Relaxed surfaces of NC2Ti3 (Immm)

Miller indices refer to the conventional cell with roughly a = 3.0 Å, b = 9.1 Å, c = 4.3 Å. A slab's termination, or an adsorbate's site, needn't be the most stable one. Unless it was free, the lattice is the bulk crystal's, which may come from another functional.

A (001) slab (8 C, 4 N and 12 Ti atoms), relaxed in RPBE:
24
Lattice="3.0606 0 0 0 9.192 0 0 0 21.1893" pbc="T T F"
N 0 0 7.344
C 0 3.05 7.307
C 0 6.142 7.307
Ti 1.53 1.527 7.45
Ti 1.53 7.665 7.45
Ti 1.53 4.596 7.457
Ti 0 0 9.545
C 1.53 1.535 9.5
Ti 0 3.052 9.531
N 1.53 4.596 9.478
Ti 0 6.14 9.531
C 1.53 7.657 9.5
Ti 1.53 4.596 11.644
N 0 0 11.711
Ti 1.53 1.544 11.659
C 0 3.061 11.689
C 0 6.131 11.689
Ti 1.53 7.648 11.659
Ti 0 0 13.733
Ti 0 3.069 13.739
Ti 0 6.123 13.739
N 1.53 4.596 13.845
C 1.53 1.546 13.882
C 1.53 7.646 13.882

A (001) slab with H added as an adsorbate (16 C, 1 H, 8 N and 24 Ti atoms), relaxed in RPBE with the first 24 atoms held:
49
Lattice="6.1213 0 0 0 9.192 0 0 0 21.1893" pbc="T T F"
N 0 0 6.094
N 3.061 0 6.094
C 0 3.05 6.057
C 3.061 3.05 6.057
C 0 6.142 6.057
C 3.061 6.142 6.057
Ti 1.53 1.527 6.2
Ti 4.591 1.527 6.2
Ti 1.53 4.596 6.207
Ti 4.591 4.596 6.207
Ti 1.53 7.665 6.2
Ti 4.591 7.665 6.2
N 1.53 4.596 8.228
N 4.591 4.596 8.228
Ti 0 0 8.295
Ti 3.061 0 8.295
C 1.53 1.535 8.25
C 4.591 1.535 8.25
Ti 0 3.052 8.281
Ti 3.061 3.052 8.281
Ti 0 6.14 8.281
Ti 3.061 6.14 8.281
C 1.53 7.657 8.25
C 4.591 7.657 8.25
Ti 1.53 1.549 10.406
Ti 4.591 1.548 10.41
C 3.063 3.06 10.446
C 6.119 3.06 10.446
Ti 1.53 4.603 10.375
Ti 4.591 4.602 10.391
C 3.062 6.133 10.438
C 6.12 6.133 10.438
Ti 1.53 7.635 10.392
Ti 4.591 7.642 10.402
N 3.062 0 10.468
N 6.12 0 10.468
Ti 0.035 3.109 12.475
Ti 3.025 3.109 12.475
Ti 3.069 6.126 12.483
Ti 6.113 6.126 12.483
Ti 0.032 9.16 12.461
Ti 3.029 9.16 12.461
C 1.53 1.555 12.621
N 1.53 4.597 12.613
N 4.591 4.616 12.587
C 4.591 7.643 12.627
C 1.53 7.655 12.631
C 4.591 1.568 12.715
H 4.591 1.268 13.8

A (001) slab with H added as an adsorbate (16 C, 1 H, 8 N and 24 Ti atoms), relaxed in RPBE with the first 24 atoms held:
49
Lattice="6.1213 0 0 0 9.192 0 0 0 21.1893" pbc="T T F"
N 0 0 6.094
N 3.061 0 6.094
C 0 3.05 6.057
C 3.061 3.05 6.057
C 0 6.142 6.057
C 3.061 6.142 6.057
Ti 1.53 1.527 6.2
Ti 4.591 1.527 6.2
Ti 1.53 4.596 6.207
Ti 4.591 4.596 6.207
Ti 1.53 7.665 6.2
Ti 4.591 7.665 6.2
N 1.53 4.596 8.228
N 4.591 4.596 8.228
Ti 0 0 8.295
Ti 3.061 0 8.295
C 1.53 1.535 8.25
C 4.591 1.535 8.25
Ti 0 3.052 8.281
Ti 3.061 3.052 8.281
Ti 0 6.14 8.281
Ti 3.061 6.14 8.281
C 1.53 7.657 8.25
C 4.591 7.657 8.25
Ti 1.53 4.596 10.301
Ti 4.591 1.545 10.394
Ti 1.53 1.551 10.411
C 0.006 3.066 10.449
C 3.054 3.066 10.449
Ti 4.591 4.596 10.403
C 0.006 6.126 10.449
C 3.054 6.126 10.449
Ti 1.53 7.641 10.411
Ti 4.591 7.647 10.395
N 0.002 0 10.46
N 3.059 0 10.46
Ti 0.007 0 12.473
Ti 3.054 0 12.473
Ti 3.095 3.026 12.492
Ti 6.087 3.026 12.492
Ti 3.095 6.166 12.492
Ti 6.087 6.166 12.492
C 1.53 1.534 12.625
C 4.591 1.551 12.648
N 4.591 4.596 12.603
C 4.591 7.641 12.647
C 1.53 7.658 12.625
N 1.53 4.596 12.93
H 1.53 4.596 13.966
